Relaxed structures: Fm-3m NaCl(100) on Fd-3m Si(110)

4 cells of NaCl(100) on 3 of Si(110), with [001] along [001]; the film is strained by +3.8% and −2.2% in the plane and +0.0% along its normal. The learned potential PET-MAD placed the film on the substrate, for up to three pairs of terminations. DFT then relaxed up to 6 Å on each side of the interface, with the rest of the substrate held and the rest of the film rigid, and the same atoms of each slab alone.

The interface (28 Cl, 6 H, 28 Na and 72 Si atoms), relaxed in r2SCAN+rVV10:
134
Lattice="0 5.431 0 -11.5209 0 0 0 0 56" pbc="T T F"
H -11.513 2.223 6.82
H -7.673 2.223 6.82
H -3.832 2.223 6.82
H -9.589 4.58 6.82
H -5.749 4.58 6.82
H -1.909 4.58 6.82
Si -9.593 0.02 8.035
Si -5.753 0.02 8.035
Si -1.913 0.02 8.035
Si -11.513 1.355 8.036
Si -7.672 1.355 8.036
Si -3.832 1.355 8.036
Si -11.515 2.723 9.936
Si -7.675 2.723 9.936
Si -3.834 2.723 9.936
Si -9.594 4.077 9.934
Si -5.754 4.077 9.934
Si -1.914 4.077 9.934
Si -9.599 0.004 11.85
Si -5.758 0.004 11.85
Si -1.918 0.004 11.85
Si -11.517 1.359 11.848
Si -7.677 1.359 11.848
Si -3.836 1.359 11.848
Si -7.681 2.716 13.763
Si -3.84 2.716 13.763
Si 0 2.716 13.763
Si -9.601 4.073 13.763
Si -5.76 4.073 13.763
Si -1.92 4.073 13.763
Si -9.601 0 15.683
Si -5.76 0 15.683
Si -1.92 0 15.683
Si -7.681 1.358 15.683
Si -3.84 1.358 15.683
Si 0 1.358 15.683
Si -7.681 2.716 17.603
Si -3.84 2.716 17.603
Si 0 2.716 17.603
Si -9.601 4.073 17.603
Si -5.76 4.073 17.603
Si -1.92 4.073 17.603
Si -9.601 0 19.523
Si -5.76 0 19.523
Si -1.92 0 19.523
Si -7.681 1.358 19.523
Si -3.84 1.358 19.523
Si 0 1.358 19.523
Si -7.681 2.716 21.443
Si -3.84 2.716 21.443
Si 0 2.716 21.443
Si -9.601 4.073 21.443
Si -5.76 4.073 21.443
Si -1.92 4.073 21.443
Si -9.601 0 23.363
Si -5.76 0 23.363
Si -1.92 0 23.363
Si -7.681 1.358 23.363
Si -3.84 1.358 23.363
Si 0 1.358 23.363
Si -7.693 2.693 25.304
Si -3.839 2.698 25.299
Si -0.005 2.746 25.279
Si -5.766 4.04 25.277
Si -9.601 4.091 25.299
Si -1.931 4.095 25.302
Si -9.653 0.052 27.23
Si -1.887 0.073 27.226
Si -7.648 1.284 27.228
Si -3.892 1.306 27.229
Si -5.76 5.296 27.248
Si -0.001 1.492 27.251
Si -7.591 3.018 28.773
Si -3.999 3.046 28.774
Si -9.757 3.742 28.772
Si -1.831 3.766 28.765
Si -0.046 2.427 29.462
Si -5.805 4.366 29.459
Cl -9.103 0.735 32.339
Cl -3.351 0.773 32.33
Na -6.232 0.678 32.462
Na -0.469 0.824 32.463
Na -9.13 3.453 32.524
Na -3.369 3.488 32.52
Cl -0.497 3.554 32.549
Cl -6.259 3.382 32.565
Na -9.128 0.751 35.202
Na -3.37 0.763 35.199
Cl -0.49 0.783 35.249
Cl -6.249 0.729 35.252
Na -6.256 3.446 35.289
Cl -9.139 3.466 35.263
Cl -3.375 3.478 35.26
Na -0.496 3.498 35.282
Cl -9.136 0.757 38.034
Na -6.256 0.757 38.034
Cl -3.376 0.757 38.034
Na -0.495 0.757 38.034
Na -9.136 3.472 38.034
Cl -6.256 3.472 38.034
Na -3.376 3.472 38.034
Cl -0.495 3.472 38.034
Na -9.136 0.757 40.809
Cl -6.256 0.757 40.809
Na -3.376 0.757 40.809
Cl -0.495 0.757 40.809
Cl -9.136 3.472 40.809
Na -6.256 3.472 40.809
Cl -3.376 3.472 40.809
Na -0.495 3.472 40.809
Cl -9.136 0.757 43.585
Na -6.256 0.757 43.585
Cl -3.376 0.757 43.585
Na -0.495 0.757 43.585
Na -9.136 3.472 43.585
Cl -6.256 3.472 43.585
Na -3.376 3.472 43.585
Cl -0.495 3.472 43.585
Cl -6.255 0.758 46.347
Cl -0.495 0.758 46.347
Cl -9.136 3.474 46.347
Cl -3.375 3.474 46.347
Na -9.121 0.763 46.378
Na -3.361 0.763 46.378
Na -6.241 3.479 46.378
Na -0.481 3.479 46.378
Na -6.249 0.759 49.081
Na -0.489 0.759 49.081
Na -9.13 3.474 49.081
Na -3.369 3.474 49.081
Cl -9.13 0.757 49.186
Cl -3.37 0.757 49.186
Cl -6.25 3.473 49.186
Cl -0.49 3.473 49.186

The strained slab of Fm-3m NaCl(100) alone (28 Cl and 28 Na atoms), relaxed in r2SCAN+rVV10:
56
Lattice="0 5.431 0 -11.5209 0 0 0 0 30.24" pbc="T T F"
Cl -9.154 0.76 6.743
Cl -6.272 3.476 6.748
Cl -0.515 3.477 6.747
Cl -3.393 0.762 6.752
Na -6.271 0.759 6.851
Na -0.515 0.767 6.855
Na -9.15 3.474 6.855
Na -3.391 3.476 6.855
Na -9.147 0.758 9.539
Na -3.389 0.761 9.548
Na -6.269 3.476 9.544
Na -0.51 3.475 9.545
Cl -6.28 0.762 9.579
Cl -0.513 0.76 9.581
Cl -9.156 3.474 9.581
Cl -3.394 3.478 9.584
Cl -9.155 0.758 12.344
Na -6.274 0.758 12.344
Cl -3.394 0.758 12.344
Na -0.514 0.758 12.344
Na -9.155 3.474 12.344
Cl -6.274 3.474 12.344
Na -3.394 3.474 12.344
Cl -0.514 3.474 12.344
Na -9.155 0.758 15.119
Cl -6.274 0.758 15.119
Na -3.394 0.758 15.119
Cl -0.514 0.758 15.119
Cl -9.155 3.474 15.119
Na -6.274 3.474 15.119
Cl -3.394 3.474 15.119
Na -0.514 3.474 15.119
Cl -9.155 0.758 17.895
Na -6.274 0.758 17.895
Cl -3.394 0.758 17.895
Na -0.514 0.758 17.895
Na -9.155 3.474 17.895
Cl -6.274 3.474 17.895
Na -3.394 3.474 17.895
Cl -0.514 3.474 17.895
Na -9.14 0.765 20.689
Cl -6.274 0.76 20.657
Na -3.379 0.765 20.689
Cl -0.513 0.76 20.657
Cl -9.154 3.476 20.657
Na -6.259 3.48 20.689
Cl -3.394 3.476 20.657
Na -0.499 3.48 20.689
Na -6.268 0.761 23.391
Na -0.507 0.761 23.391
Na -9.148 3.476 23.391
Na -3.388 3.476 23.391
Cl -9.149 0.759 23.497
Cl -3.388 0.759 23.497
Cl -6.269 3.475 23.497
Cl -0.508 3.475 23.497
